Relaxed surfaces of Ta2V3Si3 (Ibam)

Miller indices refer to the conventional cell with roughly a = 9.5 Å, b = 9.6 Å, c = 4.9 Å. A slab's termination, or an adsorbate's site, needn't be the most stable one. Unless it was free, the lattice is the bulk crystal's, which may come from another functional.

A (011) slab (18 Si, 12 Ta and 18 V atoms), relaxed in r2SCAN:
48
Lattice="7.238 0 0 -0.8669 7.1859 0 0 0 27.1679" pbc="T T F"
Ta 3.013 0.762 7.743
Si 3.522 3.253 7.948
Si -0.1 4.387 7.903
V -0.319 6.792 8.221
V 5.721 2.105 8.334
Si 4.3 6.885 8.446
V 2.07 5.379 8.552
Ta 1.181 2.44 8.944
Ta 5.098 4.676 9.464
Si 1.993 0.239 10.088
V 4.119 1.796 10.144
V 6.785 0.366 10.253
Si 2.794 3.874 10.338
V 0.492 5.033 10.491
Si 6.346 2.799 10.779
Ta 3.265 6.344 10.989
Ta 1.445 2.23 11.834
Si 5.596 5.811 12.035
V 4.251 3.585 12.403
V 6.047 1.039 12.531
Si 1.969 4.669 12.494
V 0.598 6.811 12.648
Si 3.582 1.2 12.837
Ta -0.423 3.901 13.266
Ta 3.559 6.153 13.902
Si 0.421 1.668 14.331
V 2.538 3.243 14.52
V 5.194 1.829 14.637
Si 1.167 5.385 14.674
V 6.123 6.47 14.765
Si 4.778 4.243 15.133
Ta 2.558 0.639 15.334
Ta -0.129 3.711 16.179
Si 4.895 0.069 16.389
V 2.644 5.021 16.677
Si 0.342 6.18 16.83
V 4.456 2.502 16.915
V -0.116 1.073 17.024
Si 2.01 2.63 17.08
Ta 5.276 5.378 17.704
Ta 2.822 0.429 18.224
V 1.066 4.675 18.616
Si 6.074 3.17 18.722
V 5.52 0.763 18.834
V 3.455 3.263 18.947
Si -0.386 6.801 19.22
Si 3.236 5.668 19.265
Ta 0.99 2.107 19.425

A (001) slab (30 Si, 20 Ta and 30 V atoms), relaxed in r2SCAN with the first 32 atoms held:
80
Lattice="9.6036 0 0 0 9.6908 0 0 0 25.7877" pbc="T T F"
V 0 0 11.079
Si 4.802 0 11.079
Si 0 4.845 11.079
V 4.802 4.845 11.079
Ta 6.954 0.806 12.289
Si 1.531 1.551 12.289
V 4.11 2.13 12.289
V 8.911 2.716 12.289
Si 6.333 3.294 12.289
Ta 2.152 4.04 12.289
Ta 7.451 5.651 12.289
Si 3.271 6.397 12.289
V 0.692 6.975 12.289
V 5.494 7.561 12.289
Si 8.072 8.14 12.289
Ta 2.65 8.885 12.289
V 0 0 13.499
Si 4.802 0 13.499
Si 0 4.845 13.499
V 4.802 4.845 13.499
Ta 2.65 0.806 14.708
Si 8.072 1.551 14.708
V 5.494 2.13 14.708
V 0.692 2.716 14.708
Si 3.271 3.294 14.708
Ta 7.451 4.04 14.708
Ta 2.152 5.651 14.708
Si 6.333 6.397 14.708
V 8.911 6.975 14.708
V 4.11 7.561 14.708
Si 1.531 8.14 14.708
Ta 6.954 8.885 14.708
Si 1.575 1.61 7.374
Si 6.377 3.236 7.374
Si 3.227 6.455 7.374
Si 8.029 8.081 7.374
Ta 6.994 0.739 7.591
Ta 2.192 4.106 7.591
Ta 7.411 5.585 7.591
Ta 2.609 8.952 7.591
V 4.126 2.203 7.762
V 8.928 2.643 7.762
V 0.676 7.048 7.762
V 5.477 7.488 7.762
V 0 0 8.464
V 4.802 4.845 8.464
Si 4.802 0 8.552
Si 0 4.845 8.552
Ta 2.687 0.815 9.883
Si 8.097 1.512 9.891
V 5.495 2.084 9.879
V 0.694 2.762 9.879
Si 3.296 3.333 9.891
Ta 7.489 4.031 9.883
Ta 2.115 5.66 9.883
Si 6.308 6.358 9.891
V 8.91 6.929 9.879
V 4.108 7.607 9.879
Si 1.506 8.179 9.891
Ta 6.917 8.876 9.883
Si 4.802 0 15.939
Si 0 4.845 15.939
V 0 0 15.989
V 4.802 4.845 15.989
V 4.142 2.168 16.995
V 8.944 2.678 16.995
V 0.66 7.013 16.995
V 5.461 7.523 16.995
Ta 6.99 0.694 17.149
Si 1.586 1.655 17.056
Si 6.387 3.191 17.056
Ta 2.188 4.152 17.149
Ta 7.415 5.539 17.149
Si 3.216 6.5 17.056
Si 8.018 8.036 17.056
Ta 2.614 8.997 17.149
V 0 0 18.229
V 4.802 4.845 18.229
Si 4.802 0 18.344
Si 0 4.845 18.344

A (101) slab (18 Si, 12 Ta and 18 V atoms), relaxed in r2SCAN:
48
Lattice="7.238 0 0 0.7506 7.199 0 0 0 27.2413" pbc="T T F"
V 4.615 0.587 7.898
Si 2.265 4.261 7.983
Si 5.983 5.405 8.001
V 2.179 1.75 8.211
Ta 1.095 6.561 8.18
Ta 4.574 3.203 8.423
Si 6.772 1.769 8.512
V 3.694 6.206 9.047
V 7.461 3.925 9.539
Si 3.628 1.185 10.107
Ta 6.502 6.914 10.226
V 1.182 1.106 10.308
Si 5.215 4.716 10.355
Ta 2.829 3.628 10.547
Si 1.59 5.873 10.759
V 5.753 2.353 11.076
V 3.831 6.302 11.817
Si 0.765 2.777 12.131
Ta 6.791 5.012 12.426
V 0.426 0.357 12.549
Si 4.427 3.945 12.537
Ta 3.095 1.704 12.685
Si 5.204 0.249 12.893
V 2.117 4.76 13.288
V 5.872 2.439 13.953
Si 2.785 6.95 14.348
Ta 4.893 5.495 14.557
Si 3.562 3.254 14.705
V 7.563 6.842 14.693
Ta 1.197 2.187 14.815
Si 7.223 4.422 15.11
V 4.158 0.897 15.424
V 2.236 4.845 16.165
Si 6.398 1.326 16.483
Ta 5.16 3.571 16.695
Si 2.774 2.483 16.886
V 6.807 6.093 16.933
Ta 1.486 0.285 17.015
Si 4.361 6.014 17.134
V 0.527 3.274 17.703
V 4.295 0.993 18.194
Si 1.216 5.43 18.729
Ta 3.415 3.996 18.818
V 5.81 5.449 19.03
Ta 6.894 0.638 19.061
Si 2.005 1.794 19.24
Si 5.724 2.938 19.259
V 3.373 6.612 19.343

A (121) slab (24 Si, 16 Ta and 24 V atoms), relaxed in r2SCAN:
64
Lattice="7.238 0 0 2.4844 9.6461 0 0 0 27.7258" pbc="T T F"
Si 8.302 8.107 7.542
V 3.195 6.954 7.784
Si 2.7 0.731 8.088
Si 5.324 5.448 8.05
V 7.77 5.598 8.272
Ta 5.889 7.937 8.591
V 3.044 9.268 8.732
Ta 1.275 2.816 8.877
Ta 5.221 0.395 9.208
Ta 3.165 4.947 9.393
Si 3.696 2.418 9.556
V 5.977 3.598 9.577
V 8.547 7.17 9.853
Si 3.822 7.528 10.191
Si 7.241 1.502 10.621
Si 8.109 4.872 10.607
V 5.88 5.999 10.633
V 2.341 0.499 10.691
Si 6.845 8.511 11.103
Si 4.409 4.009 11.45
V 9.307 8.837 11.45
V 2.153 2.904 11.72
Ta 4.901 1.491 11.832
Ta 2.894 6.018 12.102
Ta 6.791 3.624 12.411
Ta 4.805 8.174 12.64
V 7.566 6.679 12.692
V 0.424 0.827 13.009
Si 5.264 5.631 13.051
Si 2.88 1.157 13.381
Si 2.473 8.155 13.82
V 7.426 9.208 13.798
V 3.914 3.662 13.928
Si 1.629 4.716 13.906
Si 5.975 2.068 14.345
V 1.193 2.398 14.717
Si 6.076 7.24 14.675
V 3.774 6.192 15.034
Ta 6.535 4.696 15.086
Ta 4.549 9.247 15.315
Ta 8.446 6.852 15.624
Ta 3.954 1.734 15.894
V 6.703 0.32 16.005
V 2.033 4.034 16.276
Si 6.931 8.862 16.276
Si 4.495 4.36 16.623
V 6.515 2.726 17.035
Si 1.615 1.722 17.105
V 5.46 6.872 17.093
Si 3.231 7.999 17.119
Si 7.518 5.343 17.535
V 2.793 5.7 17.873
V 5.363 9.273 18.149
Si 5.16 0.807 18.17
Ta 8.175 7.923 18.333
Ta 3.635 2.829 18.518
Ta 0.343 0.408 18.848
V 1.058 3.603 18.994
Ta 5.451 4.934 19.135
V 3.571 7.273 19.454
Si 6.156 2.494 19.638
Si 6.016 7.423 19.676
V 8.145 5.917 19.942
Si 3.038 4.764 20.184

A (231) slab (30 Si, 20 Ta and 30 V atoms), relaxed in r2SCAN:
80
Lattice="7.238 0 0 -3.136 13.2686 0 0 0 25.6808" pbc="T T F"
Si 0.184 1.347 7.496
Si 4.344 3.554 7.456
V 2.994 10.251 7.705
Si -1.789 10.732 7.726
Ta 2.898 5.695 7.83
Ta 4.836 8.129 7.76
V 2.184 0.063 7.951
V 2.17 2.72 8.341
Si 5.337 5.644 8.324
Ta 4.961 1.286 8.541
V 0.363 6.604 8.455
Si 1.312 11.949 8.459
Ta -0.388 3.598 8.626
Si 2.359 8.149 8.551
V 0.202 9.457 8.726
V 3.764 12.34 8.686
Si 1.634 4.927 9.817
V 0.465 0.959 9.943
Si -1.237 7.622 9.924
V 3.97 4.005 10.032
Ta 4.462 9.706 10.004
Ta -0.795 11.906 10.029
Si 2.943 1.355 10.165
V 3.74 6.596 10.409
V 1.887 10.468 10.496
Si 5.97 2.532 10.816
Ta -0.725 5.267 10.907
Ta 1.187 7.49 10.916
V 1.839 13.241 10.933
V 1.193 2.903 11.112
Si -0.402 9.563 11.102
Si 4.093 12.156 11.193
Si 3.245 8.891 12.1
V 2.04 4.883 12.246
Si 0.441 11.528 12.266
Ta 2.033 0.354 12.399
Ta 3.937 2.574 12.406
V -1.702 7.86 12.389
Si 4.482 5.302 12.485
V 6.701 1.133 12.789
V -1.849 10.602 12.892
Si 0.37 6.434 13.196
V -0.684 3.875 13.292
Ta 0.915 9.161 13.274
Ta 2.82 11.382 13.282
Si 4.412 0.207 13.415
V 2.812 6.852 13.435
Si 1.608 2.844 13.58
Si -2.377 12.848 14.488
Si 5.255 2.173 14.579
V 3.66 8.832 14.569
V -0.122 11.763 14.747
Ta 3.666 4.246 14.765
Ta 5.578 6.468 14.773
Si -1.118 9.204 14.865
V 2.965 1.267 15.185
V 1.113 5.139 15.272
Si 1.909 10.381 15.516
V 0.883 7.731 15.648
Ta 0.391 2.029 15.677
V 4.387 10.776 15.738
Ta 2.511 13.098 15.651
Si 6.09 4.113 15.757
Si 3.219 6.808 15.864
V 4.651 2.278 16.955
V -2.048 12.664 16.995
Si 2.494 3.587 17.13
Ta 5.241 8.137 17.054
Ta -0.108 10.449 17.14
V 4.489 5.131 17.226
Si 0.404 13.055 17.222
V 2.683 9.016 17.34
Si -0.484 6.091 17.356
V 2.669 11.673 17.729
Ta 0.017 3.606 17.92
Ta 1.954 6.04 17.851
Si 6.642 1.004 17.954
V 1.858 1.485 17.976
Si 0.509 8.181 18.224
Si 4.668 10.388 18.185

A (321) slab (30 Si, 20 Ta and 30 V atoms), relaxed in r2SCAN:
80
Lattice="7.238 0 0 3.2523 13.304 0 0 0 25.6492" pbc="T T F"
Si 2.844 3.6 7.465
Si 7.248 1.443 7.566
V 4.489 10.317 7.713
Si 9.317 10.742 7.777
V 4.323 5.697 7.922
Ta 8.389 13.263 7.904
V 2.496 8.213 7.988
Ta 5.197 2.895 8.238
Ta 6.853 6.495 8.256
Si 1.992 5.673 8.414
Si 6.104 12.113 8.446
V 2.311 1.446 8.585
Si 4.909 8.166 8.58
Ta 7.175 9.517 8.552
V 3.674 12.415 8.7
V 7.75 3.646 8.786
Si 5.671 5.004 9.87
Si 8.406 7.603 9.904
V 6.801 0.956 9.971
V 2.701 9.628 9.979
Si 4.357 1.358 10.113
Ta 3.276 3.949 10.099
V 8.194 11.903 10.057
Ta 3.583 6.759 10.442
Ta 5.294 10.464 10.407
V 7.971 5.311 10.837
Ta 2.281 0.043 10.862
Si 1.244 2.572 10.883
V 6.154 7.555 11.017
V 6.014 2.917 11.103
Si 7.652 9.589 11.056
Si 3.235 12.155 11.177
Si 4.041 8.949 12.079
Si 6.84 11.557 12.217
V 5.061 0.331 12.306
V 5.194 4.874 12.27
Ta 8.933 7.822 12.436
V 3.333 2.505 12.487
Si 2.756 5.286 12.473
Ta 0.414 1.063 12.825
Ta 9.21 10.683 12.824
Ta 7.928 3.924 13.213
Si 6.868 6.461 13.176
V 6.291 9.242 13.162
V 4.562 11.415 13.343
Si 2.784 0.19 13.432
V 4.43 6.873 13.379
Si 5.582 2.798 13.57
V 3.609 8.829 14.546
Si 9.641 12.896 14.472
Si 1.972 2.157 14.593
V 3.469 4.191 14.632
V 1.652 6.435 14.812
Si 8.379 9.175 14.766
Ta 7.342 11.703 14.788
Ta 4.33 1.282 15.242
Ta 6.04 4.987 15.207
Si 5.266 10.389 15.536
Ta 6.347 7.798 15.55
V 4.682 13.148 15.593
V 6.922 2.118 15.67
Si 1.218 4.143 15.745
V 2.822 10.791 15.679
Si 3.952 6.743 15.779
V 9.111 8.101 16.864
V 9.201 12.636 16.949
Ta 2.448 2.23 17.098
Si 4.715 3.581 17.069
V 7.312 10.301 17.064
Si 7.631 6.074 17.235
Si 6.771 12.938 17.203
Ta 2.77 5.252 17.394
Ta 4.426 8.852 17.411
V 7.127 3.534 17.661
V 5.301 6.05 17.727
Ta 4.487 11.787 17.745
Si 0.306 1.004 17.872
V 5.135 1.429 17.936
Si 9.613 10.304 18.083
Si 6.779 8.146 18.184

A (141) slab (30 Si, 20 Ta and 30 V atoms), relaxed in r2SCAN:
80
Lattice="9.9609 0 0 -1.1034 10.6971 0 0 0 24.6502" pbc="T T F"
Si 3.24 5.048 7.497
Si 0.171 7.536 7.633
V 7.69 6.825 7.695
V 2.657 10.359 7.733
Si 1.494 0.48 8.03
Ta 5.668 3.933 7.96
Si 7.92 0.551 8.135
Ta 5.302 9.068 8.059
Ta 3.074 2.578 8.186
Si 5.108 6.46 8.24
V -0.089 2.595 8.266
Ta 2.707 7.522 8.317
Si 8.315 4.505 8.406
V 8.32 9.179 8.375
V 5.42 1.002 8.676
V 1.008 5.008 8.703
V 7.321 2.442 9.608
V 0.876 9.188 9.587
Si 6.758 7.747 9.719
Ta 9.12 6.64 9.936
Si 3.563 9.687 9.857
Ta -0.054 0.821 10.062
V 3.545 5.167 10.085
Si 4.935 2.942 10.17
Si 1.6 3.133 10.214
V 3.062 0.93 10.295
Ta 6.503 5.23 10.266
Ta 6.225 10.159 10.5
Si 1.846 6.956 10.625
V 9.134 3.686 10.651
V 4.522 7.49 10.766
Si 8.548 9.021 10.785
V 5.479 1.007 11.687
Si 8.208 1.713 11.837
V 0.914 4.946 11.804
Si 0.375 10.302 11.8
Ta 3.47 3.396 12.212
Si 8.475 5.507 12.246
V 7.013 7.655 12.227
Ta 2.683 9.135 12.163
V 6.558 3.528 12.423
Si 5.097 5.676 12.405
Ta 0.141 7.788 12.438
Ta 0.928 2.048 12.487
V 2.697 6.237 12.846
Si 5.364 9.47 12.813
Si 3.235 0.881 12.85
V 8.092 10.177 12.963
Si 5.024 2.162 13.865
V 9.05 3.693 13.884
Si 1.764 4.227 14.025
V 4.437 7.497 13.999
Ta 7.346 1.024 14.151
Ta 7.069 5.953 14.384
Si 2.011 8.05 14.437
V 0.549 10.253 14.355
Si 8.637 8.242 14.48
V 0.065 6.016 14.565
Ta 3.665 10.362 14.588
Ta 4.451 4.544 14.714
Si 0.048 1.496 14.794
Si 6.813 3.437 14.931
V 6.25 8.742 15.042
V 2.735 1.995 15.063
V 2.603 6.175 15.947
V 8.151 10.181 15.974
Si 5.257 6.678 16.245
V 5.251 2.004 16.275
Ta 0.903 3.662 16.333
Si 8.463 4.723 16.41
V 3.699 8.589 16.384
Ta 0.536 8.605 16.464
Si 5.651 10.632 16.516
Si 3.22 0.006 16.621
Ta 8.269 2.116 16.592
Ta 7.904 7.25 16.691
V 0.953 0.824 16.917
Si 3.44 3.647 17.017
V 5.882 4.358 16.956
Si 0.371 6.136 17.153

A (211) slab (24 Si, 16 Ta and 24 V atoms), relaxed in r2SCAN:
64
Lattice="7.238 0 0 -2.3682 9.6753 0 0 0 27.626" pbc="T T F"
Si 0.043 1.746 7.603
Ta 5.105 0.36 7.685
Si 0.471 8.808 7.956
Si 2.89 3.991 8.055
V -2.019 8.856 8.223
V 2.299 1.619 8.643
Ta 5.221 3.032 8.619
V 4.285 6.1 8.945
V 0.562 3.592 9.329
Ta -0.354 6.739 9.346
Si 1.98 5.655 9.54
V 2.571 8.186 9.463
V 6.842 0.754 9.844
Si 4.377 1.129 10.127
Ta -0.104 9.344 10.528
Si 5.699 4.793 10.612
Si 4.831 8.113 10.561
Ta 3.313 3.64 10.678
Si 1.266 2.121 11.147
V 6.039 2.451 11.414
Si 1.193 7.244 11.369
V 0.724 4.797 11.741
Ta 3.545 6.241 11.73
V 2.686 9.25 11.979
V -1.071 6.886 12.426
Ta 0.392 0.198 12.676
V 3.348 1.661 12.653
V 5.219 4.062 12.982
Si 0.402 8.868 13.014
Si 2.768 4.329 13.311
Ta 0.689 2.897 13.717
Si 5.599 1.735 13.775
Ta 1.696 6.806 13.909
Si 4.025 7.968 13.851
Si -0.383 5.374 14.315
Si 1.984 0.835 14.612
V 4.404 5.641 14.644
V -0.963 8.042 14.972
Ta 1.993 9.505 14.95
V 3.456 2.817 15.2
V 6.937 0.453 15.647
Ta 6.079 3.462 15.896
V 1.661 4.906 15.885
V 3.584 7.251 16.212
Si 1.192 2.459 16.257
Si 1.119 7.582 16.479
Ta -0.928 6.062 16.948
Si 3.924 4.91 17.014
Ta 2.489 0.359 17.098
Si 4.792 1.59 17.065
Si -1.992 8.573 17.499
V 2.782 8.949 17.782
Si 0.405 4.047 18.086
V -0.185 1.517 18.163
Ta 2.739 2.964 18.279
V 1.824 6.111 18.297
V 5.338 3.603 18.681
Ta 4.403 6.671 19.007
V 0.086 8.084 18.983
V 4.404 0.847 19.403
Si -0.505 5.712 19.571
Si 1.914 0.895 19.67
Ta 4.518 9.343 19.941
Si 2.342 7.957 20.023
